Relaxed structures from a DFT study of HBr adsorbed on hydroxylated bixbyite Y2O3(111), with 3.1 bridging OH per nm²

They can include metastable forms and reference structures, such as a clean host or a free molecule. Learned potentials proposed many of the starting structures, and made any amorphous part.

A slab (BrH13O78Y48), relaxed in r2SCAN+rVV10 with the first 49 atoms held:
140
Lattice="14.9658 0 0 -7.4829 12.9608 0 0 0 28" pbc="T T F"
H -1.825 3.313 5.002
H 5.525 9.718 5.001
H -3.696 12.884 5
H 0.259 6.599 5.153
H -1.896 9.438 5.152
H 1.629 9.884 5.155
O -1.912 3.443 5.949
O 5.454 9.578 5.948
O -3.539 12.895 5.947
O 0.044 6.606 6.089
O -1.782 9.615 6.089
O 1.737 9.692 6.09
O 3.625 6.319 6.573
O -3.821 6.657 6.573
O 0.195 12.936 6.573
O 10.947 0.073 6.771
O 9.253 3.142 6.771
O 2.075 3.438 6.77
O 5.58 3.372 6.772
O 7.615 6.438 6.772
O 9.425 9.44 6.77
Y -1.958 5.545 7.085
Y 3.656 8.487 7.086
Y -1.699 11.879 7.085
Y 3.739 2.058 7.239
Y 7.326 2.067 7.162
Y 11.31 2.204 7.24
Y 9.509 5.306 7.162
Y 5.612 5.577 7.162
Y 7.397 8.688 7.24
Y 1.765 5.472 7.426
Y -0.001 8.637 7.362
Y -3.624 8.691 7.426
Y 1.857 11.748 7.427
Y 0.221 2.395 7.503
Y -5.519 11.567 7.505
Y 5.295 11.95 7.504
O 1.839 0.818 7.775
O 13.335 1.179 7.775
O 7.274 10.954 7.776
O 5.481 0.798 8.087
O 11.531 4.343 8.086
O -0.264 4.528 8.118
O 5.435 7.81 8.087
O 3.69 10.464 8.118
O -3.429 10.92 8.118
O -1.657 7.545 8.301
O 1.773 7.75 8.301
O -0.12 10.617 8.302
O 7.571 2.314 9.307
O 5.702 5.241 9.308
O 9.171 5.394 9.307
O 11.027 1.926 9.477
O 3.64 2.443 9.478
O 7.779 8.581 9.478
O 2.044 5.155 9.644
O -4.039 8.607 9.644
O 1.993 12.15 9.643
O 0.229 2.149 9.734
O -5.736 11.683 9.736
O 5.506 12.081 9.735
Y 2.101 0.945 10.112
Y 13.094 1.343 10.112
Y 7.253 10.663 10.113
Y 5.616 1.342 10.189
Y 10.991 4.188 10.187
Y 5.838 7.42 10.188
Y 0.003 4.324 10.326
Y -3.74 10.789 10.327
Y 3.735 10.8 10.324
Y 7.482 4.316 10.36
Y 9.13 1.215 10.486
Y 3.972 4.441 10.487
Y 1.876 7.291 10.535
Y 9.344 7.294 10.485
Y -2.106 7.684 10.537
Y 0.226 10.938 10.533
O -0.226 6.488 10.913
O 1.975 9.518 10.907
O -1.749 9.908 10.911
O 4.025 0.021 11.011
O 12.93 3.471 11.011
O 5.491 9.457 11.013
O 7.186 0.064 11.186
O 11.312 6.185 11.184
O 3.947 6.701 11.188
O 5.784 3.229 11.393
O 9.273 3.39 11.392
O 7.388 6.33 11.392
O 13.183 0.864 12.351
O 1.642 1.106 12.351
O 7.622 10.978 12.352
O 0.271 4.126 12.536
O -4.041 10.655 12.539
O 3.771 11.129 12.534
O 9.536 0.828 12.585
O 3.434 4.285 12.586
O 9.475 7.838 12.583
O 1.648 7.458 12.841
O -1.859 7.802 12.847
O 0.204 10.657 12.843
Y 2.173 9.652 13.143
Y -1.76 3.16 13.217
Y -0.204 6.248 13.159
Y 5.623 9.852 13.219
Y -1.957 10.018 13.152
Y -3.866 12.9 13.217
Y 7.483 12.957 13.287
Y 3.653 6.429 13.422
Y -3.747 6.57 13.418
Y 0.086 12.908 13.421
Y 9.354 3.05 13.543
Y 5.449 3.328 13.544
Y 7.64 6.571 13.543
Y 11.319 0.145 13.57
Y 1.951 3.082 13.572
Y 9.179 9.721 13.572
O 7.348 2.192 13.926
O -2.067 5.199 13.88
O 9.385 5.26 13.924
O 5.708 5.496 13.926
O 4.006 8.571 13.89
O -1.945 12.15 13.874
O 3.81 1.966 14.098
O 11.354 2.312 14.098
O 7.281 8.671 14.099
O -0.048 2.03 14.564
O 5.744 11.899 14.564
O -5.698 11.98 14.564
O 1.892 5.213 14.702
O -3.919 8.693 14.718
O 2.022 11.982 14.708
H -0.282 2.041 15.495
H 5.855 11.692 15.495
H -5.572 12.179 15.495
H 1.781 5.34 15.648
H -3.8 8.719 15.671
H 1.956 11.875 15.661
Br -0.646 8.223 15.806
H 0.517 8.56 16.563

A slab (BrH13O78Y48), relaxed in r2SCAN+rVV10 with the first 49 atoms held:
140
Lattice="14.9658 0 0 -7.4829 12.9608 0 0 0 28" pbc="T T F"
H -1.825 3.313 5.002
H 5.525 9.718 5.001
H -3.696 12.884 5
H 0.259 6.599 5.153
H -1.896 9.438 5.152
H 1.629 9.884 5.155
O -1.912 3.443 5.949
O 5.454 9.578 5.948
O -3.539 12.895 5.947
O 0.044 6.606 6.089
O -1.782 9.615 6.089
O 1.737 9.692 6.09
O 3.625 6.319 6.573
O -3.821 6.657 6.573
O 0.195 12.936 6.573
O 10.947 0.073 6.771
O 9.253 3.142 6.771
O 2.075 3.438 6.77
O 5.58 3.372 6.772
O 7.615 6.438 6.772
O 9.425 9.44 6.77
Y -1.958 5.545 7.085
Y 3.656 8.487 7.086
Y -1.699 11.879 7.085
Y 3.739 2.058 7.239
Y 7.326 2.067 7.162
Y 11.31 2.204 7.24
Y 9.509 5.306 7.162
Y 5.612 5.577 7.162
Y 7.397 8.688 7.24
Y 1.765 5.472 7.426
Y -0.001 8.637 7.362
Y -3.624 8.691 7.426
Y 1.857 11.748 7.427
Y 0.221 2.395 7.503
Y -5.519 11.567 7.505
Y 5.295 11.95 7.504
O 1.839 0.818 7.775
O 13.335 1.179 7.775
O 7.274 10.954 7.776
O 5.481 0.798 8.087
O 11.531 4.343 8.086
O -0.264 4.528 8.118
O 5.435 7.81 8.087
O 3.69 10.464 8.118
O -3.429 10.92 8.118
O -1.657 7.545 8.301
O 1.773 7.75 8.301
O -0.12 10.617 8.302
O 7.57 2.315 9.307
O 5.704 5.242 9.307
O 9.174 5.398 9.308
O 11.026 1.928 9.477
O 3.64 2.443 9.477
O 7.78 8.582 9.479
O 2.046 5.155 9.642
O -4.037 8.607 9.644
O 1.992 12.149 9.643
O 0.229 2.147 9.733
O -5.737 11.683 9.735
O 5.503 12.079 9.735
Y 2.1 0.945 10.112
Y 13.093 1.343 10.112
Y 7.251 10.663 10.113
Y 5.617 1.341 10.189
Y 10.993 4.19 10.188
Y 5.84 7.42 10.188
Y 0.005 4.321 10.323
Y -3.742 10.791 10.324
Y 3.732 10.8 10.327
Y 7.483 4.318 10.359
Y 9.129 1.216 10.484
Y 3.974 4.439 10.483
Y 1.878 7.291 10.532
Y 9.347 7.295 10.488
Y -2.101 7.685 10.537
Y 0.224 10.938 10.537
O -0.224 6.485 10.91
O 1.969 9.519 10.906
O -1.752 9.909 10.913
O 4.024 0.022 11.009
O 12.931 3.471 11.007
O 5.488 9.457 11.013
O 7.186 0.061 11.187
O 11.32 6.19 11.189
O 3.948 6.7 11.187
O 5.785 3.229 11.391
O 9.274 3.394 11.391
O 7.39 6.331 11.393
O 13.184 0.864 12.348
O 1.641 1.105 12.35
O 7.616 10.978 12.353
O 0.275 4.12 12.529
O -4.049 10.659 12.532
O 3.766 11.121 12.541
O 9.536 0.833 12.577
O 3.434 4.281 12.582
O 9.48 7.838 12.587
O 1.65 7.456 12.837
O -1.832 7.806 12.858
O 0.198 10.647 12.86
Y -0.199 6.239 13.149
Y 2.163 9.646 13.147
Y -1.76 3.157 13.214
Y 5.626 9.855 13.218
Y -1.973 10.017 13.15
Y -3.868 12.902 13.216
Y 7.48 12.957 13.288
Y 3.652 6.415 13.415
Y -3.735 6.577 13.425
Y 0.087 12.913 13.43
Y 9.356 3.053 13.542
Y 5.45 3.327 13.542
Y 7.644 6.57 13.544
Y 11.31 0.148 13.575
Y 1.95 3.079 13.573
Y 9.178 9.724 13.573
O 7.347 2.197 13.921
O -2.061 5.197 13.875
O 9.394 5.265 13.925
O 5.708 5.495 13.922
O 4.016 8.562 13.904
O -1.949 12.148 13.876
O 3.81 1.967 14.097
O 11.355 2.317 14.091
O 7.282 8.671 14.096
O -0.049 2.03 14.563
O 5.741 11.897 14.563
O -5.699 11.981 14.563
O 1.878 5.213 14.687
O -3.907 8.72 14.702
O 2.005 12.074 14.71
H -0.282 2.045 15.495
H 5.842 11.693 15.496
H -5.574 12.178 15.495
H 1.801 5.384 15.63
H 1.957 11.815 15.633
H -3.758 8.73 15.651
Br 2.399 8.726 16.263
H 1.383 8.903 17.263

A slab (BrH13O78Y48), relaxed in r2SCAN+rVV10 with the first 49 atoms held:
140
Lattice="14.9658 0 0 -7.4829 12.9608 0 0 0 28" pbc="T T F"
H -1.825 3.313 5.002
H 5.525 9.718 5.001
H -3.696 12.884 5
H 0.259 6.599 5.153
H -1.896 9.438 5.152
H 1.629 9.884 5.155
O -1.912 3.443 5.949
O 5.454 9.578 5.948
O -3.539 12.895 5.947
O 0.044 6.606 6.089
O -1.782 9.615 6.089
O 1.737 9.692 6.09
O 3.625 6.319 6.573
O -3.821 6.657 6.573
O 0.195 12.936 6.573
O 10.947 0.073 6.771
O 9.253 3.142 6.771
O 2.075 3.438 6.77
O 5.58 3.372 6.772
O 7.615 6.438 6.772
O 9.425 9.44 6.77
Y -1.958 5.545 7.085
Y 3.656 8.487 7.086
Y -1.699 11.879 7.085
Y 3.739 2.058 7.239
Y 7.326 2.067 7.162
Y 11.31 2.204 7.24
Y 9.509 5.306 7.162
Y 5.612 5.577 7.162
Y 7.397 8.688 7.24
Y 1.765 5.472 7.426
Y -0.001 8.637 7.362
Y -3.624 8.691 7.426
Y 1.857 11.748 7.427
Y 0.221 2.395 7.503
Y -5.519 11.567 7.505
Y 5.295 11.95 7.504
O 1.839 0.818 7.775
O 13.335 1.179 7.775
O 7.274 10.954 7.776
O 5.481 0.798 8.087
O 11.531 4.343 8.086
O -0.264 4.528 8.118
O 5.435 7.81 8.087
O 3.69 10.464 8.118
O -3.429 10.92 8.118
O -1.657 7.545 8.301
O 1.773 7.75 8.301
O -0.12 10.617 8.302
O 7.569 2.315 9.304
O 5.699 5.248 9.307
O 9.171 5.394 9.303
O 11.021 1.922 9.477
O 3.628 2.438 9.485
O 7.781 8.598 9.488
O 2.044 5.158 9.637
O -4.04 8.602 9.638
O 1.989 12.149 9.643
O 0.232 2.14 9.743
O -5.735 11.685 9.739
O 5.513 12.081 9.739
Y 2.088 0.936 10.127
Y 13.09 1.345 10.111
Y 7.26 10.679 10.145
Y 5.62 1.354 10.177
Y 10.988 4.182 10.187
Y 5.836 7.433 10.195
Y 0.001 4.323 10.322
Y -3.74 10.779 10.316
Y 3.737 10.798 10.327
Y 7.477 4.321 10.354
Y 9.12 1.212 10.488
Y 3.966 4.447 10.487
Y 1.874 7.293 10.532
Y 9.343 7.289 10.473
Y -2.102 7.673 10.531
Y 0.225 10.935 10.532
O -0.224 6.485 10.903
O 1.972 9.517 10.901
O -1.752 9.898 10.898
O 4.037 0.019 10.981
O 12.928 3.471 10.998
O 5.514 9.476 11.033
O 7.165 0.057 11.189
O 11.315 6.182 11.181
O 3.943 6.709 11.185
O 5.782 3.237 11.386
O 9.264 3.389 11.386
O 7.39 6.333 11.384
O 13.174 0.869 12.35
O 1.643 1.002 12.435
O 0.283 4.126 12.51
O -4.047 10.657 12.522
O 7.662 11.03 12.458
O 3.742 11.135 12.516
O 9.495 0.824 12.584
O 3.422 4.288 12.58
O 9.489 7.83 12.572
O 1.634 7.466 12.846
O -1.835 7.795 12.839
O 0.187 10.641 12.841
Y -0.195 6.232 13.146
Y 2.171 9.657 13.143
Y -1.962 9.991 13.131
Y -1.789 3.18 13.226
Y -3.803 12.932 13.153
Y 5.616 9.855 13.257
Y 14.845 0.055 13.382
Y 3.641 6.431 13.425
Y -3.734 6.562 13.416
Y 0.073 12.899 13.434
Y 9.332 3.048 13.538
Y 5.446 3.341 13.537
Y 7.631 6.556 13.539
Y 11.27 0.132 13.587
Y 1.935 3.082 13.586
Y 9.196 9.668 13.563
O 7.324 2.183 13.918
O -2.063 5.211 13.875
O 9.387 5.26 13.91
O 5.701 5.505 13.915
O 3.999 8.567 13.87
O -1.957 12.105 13.923
O 3.823 1.966 14.055
O 11.325 2.314 14.063
O 7.29 8.651 14.076
O -0.103 2.175 14.494
O 5.587 11.855 14.514
O 1.873 5.219 14.685
O -3.875 8.695 14.695
O 1.98 11.985 14.695
O -4.87 11.603 15.002
H -0.18 1.925 15.425
H -4.023 11.353 15.401
H 5.912 11.839 15.426
H 1.768 5.325 15.634
H -3.771 8.637 15.649
H 1.947 11.841 15.644
H -5.458 12.008 15.711
Br -7.135 12.758 16.552

A slab (BrH13O78Y48), relaxed in r2SCAN+rVV10 with the first 49 atoms held:
140
Lattice="14.9658 0 0 -7.4829 12.9608 0 0 0 28" pbc="T T F"
H -1.825 3.313 5.002
H 5.525 9.718 5.001
H -3.696 12.884 5
H 0.259 6.599 5.153
H -1.896 9.438 5.152
H 1.629 9.884 5.155
O -1.912 3.443 5.949
O 5.454 9.578 5.948
O -3.539 12.895 5.947
O 0.044 6.606 6.089
O -1.782 9.615 6.089
O 1.737 9.692 6.09
O 3.625 6.319 6.573
O -3.821 6.657 6.573
O 0.195 12.936 6.573
O 10.947 0.073 6.771
O 9.253 3.142 6.771
O 2.075 3.438 6.77
O 5.58 3.372 6.772
O 7.615 6.438 6.772
O 9.425 9.44 6.77
Y -1.958 5.545 7.085
Y 3.656 8.487 7.086
Y -1.699 11.879 7.085
Y 3.739 2.058 7.239
Y 7.326 2.067 7.162
Y 11.31 2.204 7.24
Y 9.509 5.306 7.162
Y 5.612 5.577 7.162
Y 7.397 8.688 7.24
Y 1.765 5.472 7.426
Y -0.001 8.637 7.362
Y -3.624 8.691 7.426
Y 1.857 11.748 7.427
Y 0.221 2.395 7.503
Y -5.519 11.567 7.505
Y 5.295 11.95 7.504
O 1.839 0.818 7.775
O 13.335 1.179 7.775
O 7.274 10.954 7.776
O 5.481 0.798 8.087
O 11.531 4.343 8.086
O -0.264 4.528 8.118
O 5.435 7.81 8.087
O 3.69 10.464 8.118
O -3.429 10.92 8.118
O -1.657 7.545 8.301
O 1.773 7.75 8.301
O -0.12 10.617 8.302
O 7.573 2.311 9.309
O 5.701 5.241 9.308
O 9.173 5.395 9.308
O 11.025 1.927 9.478
O 3.641 2.444 9.478
O 7.78 8.579 9.478
O 2.045 5.157 9.643
O -4.038 8.606 9.643
O 1.991 12.149 9.645
O 0.229 2.147 9.733
O -5.736 11.684 9.734
O 5.506 12.081 9.733
Y 2.101 0.946 10.112
Y 13.092 1.342 10.111
Y 7.252 10.662 10.112
Y 5.617 1.341 10.189
Y 10.992 4.189 10.187
Y 5.838 7.42 10.189
Y 0.007 4.322 10.322
Y -3.743 10.791 10.323
Y 3.736 10.8 10.325
Y 7.481 4.316 10.358
Y 9.131 1.213 10.492
Y 3.971 4.441 10.489
Y 1.876 7.295 10.537
Y 9.345 7.294 10.487
Y -2.104 7.684 10.536
Y 0.225 10.934 10.537
O -0.224 6.486 10.91
O 1.975 9.52 10.911
O -1.753 9.907 10.909
O 4.025 0.022 11.009
O 12.932 3.472 11.005
O 5.49 9.458 11.008
O 7.188 0.06 11.191
O 11.318 6.188 11.188
O 3.943 6.702 11.19
O 5.784 3.229 11.393
O 9.272 3.391 11.393
O 7.389 6.33 11.392
O 1.641 1.107 12.349
O 7.623 10.977 12.346
O 13.176 0.868 12.35
O 0.273 4.12 12.529
O -4.05 10.659 12.53
O 3.774 11.135 12.531
O 9.539 0.831 12.594
O 3.431 4.284 12.588
O 9.48 7.837 12.585
O 1.638 7.466 12.856
O -1.837 7.803 12.855
O 0.193 10.643 12.852
Y -0.206 6.24 13.148
Y -1.976 10.014 13.147
Y -1.752 3.159 13.205
Y 2.179 9.662 13.152
Y 5.628 9.849 13.219
Y -3.869 12.902 13.216
Y 7.48 12.956 13.283
Y 3.65 6.43 13.425
Y -3.739 6.576 13.424
Y 0.084 12.901 13.425
Y 9.346 3.053 13.542
Y 5.446 3.328 13.544
Y 7.642 6.569 13.543
Y 11.319 0.134 13.585
Y 1.948 3.079 13.578
Y 9.177 9.724 13.572
O 7.345 2.19 13.924
O -2.065 5.193 13.872
O 9.39 5.262 13.925
O 5.706 5.496 13.924
O 4.011 8.57 13.875
O -1.949 12.147 13.874
O 3.808 1.966 14.098
O 11.353 2.325 14.105
O 7.284 8.667 14.095
O 5.754 11.88 14.543
O -0.054 2.028 14.557
O -5.699 11.982 14.559
O 1.877 5.215 14.698
O -3.907 8.719 14.698
O 2.02 11.953 14.69
H -0.339 2.017 15.476
H 5.825 11.744 15.491
H -5.583 12.184 15.491
H 1.786 5.339 15.646
H -3.755 8.731 15.647
H 1.975 11.853 15.645
Br 11.883 1.543 16.735
H 12.138 0.972 18.03

A slab (BrH13O78Y48), relaxed in r2SCAN+rVV10 with the first 49 atoms held:
140
Lattice="14.9658 0 0 -7.4829 12.9608 0 0 0 28" pbc="T T F"
H -1.825 3.313 5.002
H 5.525 9.718 5.001
H -3.696 12.884 5
H 0.259 6.599 5.153
H -1.896 9.438 5.152
H 1.629 9.884 5.155
O -1.912 3.443 5.949
O 5.454 9.578 5.948
O -3.539 12.895 5.947
O 0.044 6.606 6.089
O -1.782 9.615 6.089
O 1.737 9.692 6.09
O 3.625 6.319 6.573
O -3.821 6.657 6.573
O 0.195 12.936 6.573
O 10.947 0.073 6.771
O 9.253 3.142 6.771
O 2.075 3.438 6.77
O 5.58 3.372 6.772
O 7.615 6.438 6.772
O 9.425 9.44 6.77
Y -1.958 5.545 7.085
Y 3.656 8.487 7.086
Y -1.699 11.879 7.085
Y 3.739 2.058 7.239
Y 7.326 2.067 7.162
Y 11.31 2.204 7.24
Y 9.509 5.306 7.162
Y 5.612 5.577 7.162
Y 7.397 8.688 7.24
Y 1.765 5.472 7.426
Y -0.001 8.637 7.362
Y -3.624 8.691 7.426
Y 1.857 11.748 7.427
Y 0.221 2.395 7.503
Y -5.519 11.567 7.505
Y 5.295 11.95 7.504
O 1.839 0.818 7.775
O 13.335 1.179 7.775
O 7.274 10.954 7.776
O 5.481 0.798 8.087
O 11.531 4.343 8.086
O -0.264 4.528 8.118
O 5.435 7.81 8.087
O 3.69 10.464 8.118
O -3.429 10.92 8.118
O -1.657 7.545 8.301
O 1.773 7.75 8.301
O -0.12 10.617 8.302
O 7.572 2.318 9.302
O 5.711 5.238 9.302
O 9.167 5.392 9.304
O 11.034 1.927 9.476
O 3.639 2.438 9.471
O 7.775 8.583 9.476
O 2.051 5.159 9.645
O -4.049 8.61 9.642
O 2.001 12.149 9.643
O 0.232 2.158 9.741
O -5.739 11.68 9.742
O 5.495 12.072 9.743
Y 2.1 0.944 10.111
Y 13.098 1.345 10.116
Y 7.256 10.668 10.091
Y 5.617 1.338 10.187
Y 10.995 4.189 10.187
Y 5.848 7.41 10.181
Y -3.729 10.779 10.345
Y 3.705 10.79 10.341
Y 0.009 4.346 10.352
Y 7.489 4.309 10.359
Y 9.133 1.218 10.478
Y 3.98 4.427 10.457
Y 1.887 7.298 10.538
Y 9.345 7.29 10.484
Y -2.113 7.685 10.533
Y 0.21 10.95 10.518
O -0.21 6.519 10.933
O 1.947 9.522 10.931
O -1.747 9.906 10.921
O 4.022 0.016 11.01
O 12.938 3.473 11.018
O 5.489 9.451 11.018
O 7.191 0.088 11.169
O 11.289 6.183 11.174
O 3.976 6.686 11.196
O 5.786 3.226 11.389
O 9.278 3.386 11.388
O 7.385 6.322 11.391
O 13.179 0.843 12.35
O 1.638 1.107 12.348
O 7.594 10.979 12.361
O 9.552 0.819 12.57
O 0.28 4.169 12.57
O 3.432 4.252 12.555
O 9.442 7.837 12.586
O -4.036 10.634 12.563
O 3.755 11.04 12.594
O 1.75 7.437 12.815
O -1.919 7.792 12.78
O 0.208 10.716 12.769
Y -1.75 3.187 13.223
Y -0.233 6.352 13.213
Y 2.028 9.662 13.218
Y 5.704 9.936 13.152
Y -1.905 9.984 13.212
Y -3.854 12.88 13.216
Y 0.007 0.019 13.295
Y 3.627 6.286 13.384
Y -3.754 6.579 13.421
Y 0.087 12.919 13.411
Y 9.369 3.051 13.54
Y 5.463 3.302 13.543
Y 7.637 6.565 13.535
Y 11.31 0.135 13.579
Y 1.945 3.071 13.584
Y 9.203 9.706 13.601
O 7.361 2.199 13.914
O -2.07 5.216 13.863
O 9.369 5.253 13.911
O 5.693 5.489 13.924
O -1.933 12.15 13.855
O 3.82 1.955 14.079
O 11.365 2.301 14.094
O 7.23 8.675 14.095
O 4.056 8.548 14.161
O -0.047 2.032 14.568
O 5.757 11.902 14.562
O -5.705 11.978 14.566
O 2.04 5.139 14.736
O -3.993 8.638 14.727
O 1.994 11.987 14.68
H 4.372 8.458 15.068
Br 0.019 8.648 15.366
H -0.276 2.053 15.5
H 5.88 11.699 15.494
H -5.566 12.17 15.497
H 1.853 5.391 15.644
H -3.682 8.665 15.635
H 1.842 11.759 15.601

A slab (BrH13O78Y48), relaxed in r2SCAN+rVV10 with the first 49 atoms held:
140
Lattice="14.9658 0 0 -7.4829 12.9608 0 0 0 28" pbc="T T F"
H -1.825 3.313 5.002
H 5.525 9.718 5.001
H -3.696 12.884 5
H 0.259 6.599 5.153
H -1.896 9.438 5.152
H 1.629 9.884 5.155
O -1.912 3.443 5.949
O 5.454 9.578 5.948
O -3.539 12.895 5.947
O 0.044 6.606 6.089
O -1.782 9.615 6.089
O 1.737 9.692 6.09
O 3.625 6.319 6.573
O -3.821 6.657 6.573
O 0.195 12.936 6.573
O 10.947 0.073 6.771
O 9.253 3.142 6.771
O 2.075 3.438 6.77
O 5.58 3.372 6.772
O 7.615 6.438 6.772
O 9.425 9.44 6.77
Y -1.958 5.545 7.085
Y 3.656 8.487 7.086
Y -1.699 11.879 7.085
Y 3.739 2.058 7.239
Y 7.326 2.067 7.162
Y 11.31 2.204 7.24
Y 9.509 5.306 7.162
Y 5.612 5.577 7.162
Y 7.397 8.688 7.24
Y 1.765 5.472 7.426
Y -0.001 8.637 7.362
Y -3.624 8.691 7.426
Y 1.857 11.748 7.427
Y 0.221 2.395 7.503
Y -5.519 11.567 7.505
Y 5.295 11.95 7.504
O 1.839 0.818 7.775
O 13.335 1.179 7.775
O 7.274 10.954 7.776
O 5.481 0.798 8.087
O 11.531 4.343 8.086
O -0.264 4.528 8.118
O 5.435 7.81 8.087
O 3.69 10.464 8.118
O -3.429 10.92 8.118
O -1.657 7.545 8.301
O 1.773 7.75 8.301
O -0.12 10.617 8.302
O 7.571 2.316 9.307
O 5.704 5.242 9.307
O 9.173 5.397 9.308
O 11.027 1.927 9.477
O 3.64 2.443 9.477
O 7.78 8.582 9.478
O 2.045 5.154 9.642
O -4.038 8.608 9.644
O 1.992 12.149 9.645
O 0.228 2.147 9.734
O -5.735 11.684 9.735
O 5.504 12.081 9.735
Y 2.101 0.945 10.112
Y 13.093 1.343 10.112
Y 7.252 10.664 10.112
Y 5.616 1.343 10.188
Y 10.992 4.19 10.188
Y 5.839 7.421 10.189
Y 0.004 4.321 10.324
Y -3.738 10.791 10.326
Y 3.733 10.8 10.327
Y 7.483 4.318 10.36
Y 9.13 1.216 10.484
Y 3.973 4.441 10.485
Y 1.878 7.289 10.532
Y 9.345 7.295 10.487
Y -2.105 7.686 10.535
Y 0.225 10.937 10.539
O -0.226 6.486 10.907
O 1.973 9.515 10.911
O -1.749 9.908 10.915
O 4.025 0.023 11.011
O 12.93 3.472 11.011
O 5.49 9.46 11.011
O 7.186 0.065 11.185
O 11.314 6.187 11.188
O 3.947 6.699 11.185
O 5.785 3.23 11.392
O 9.273 3.393 11.392
O 7.389 6.332 11.393
O 13.181 0.866 12.351
O 1.641 1.107 12.35
O 7.621 10.981 12.351
O 0.272 4.126 12.534
O -4.045 10.659 12.535
O 3.765 11.127 12.54
O 9.535 0.832 12.581
O 3.435 4.282 12.583
O 9.478 7.84 12.586
O 1.647 7.449 12.841
O -1.847 7.799 12.841
O 0.206 10.661 12.854
Y -0.209 6.248 13.144
Y 2.175 9.637 13.149
Y -1.761 3.16 13.218
Y 5.624 9.854 13.218
Y -1.972 10.009 13.16
Y -3.865 12.901 13.217
Y 7.481 12.958 13.287
Y 3.655 6.425 13.42
Y -3.739 6.578 13.421
Y 0.083 12.918 13.42
Y 9.355 3.054 13.543
Y 5.449 3.329 13.543
Y 7.642 6.573 13.544
Y 11.313 0.147 13.573
Y 1.951 3.081 13.57
Y 9.177 9.726 13.572
O 7.348 2.198 13.923
O -2.062 5.2 13.888
O 9.391 5.265 13.926
O 5.709 5.495 13.926
O 4.015 8.563 13.874
O -1.946 12.148 13.877
O 3.809 1.967 14.099
O 11.354 2.315 14.098
O 7.282 8.673 14.098
O -0.049 2.032 14.563
O 5.743 11.901 14.564
O -5.699 11.983 14.564
O 1.886 5.214 14.706
O -3.909 8.715 14.7
O 2.006 12.024 14.723
H -0.283 2.042 15.495
H 5.851 11.693 15.495
H -5.573 12.181 15.495
H -3.744 8.745 15.646
H 1.826 5.326 15.659
H 1.961 11.898 15.675
Br -0.02 9.457 15.792
H -0.274 8.344 16.651
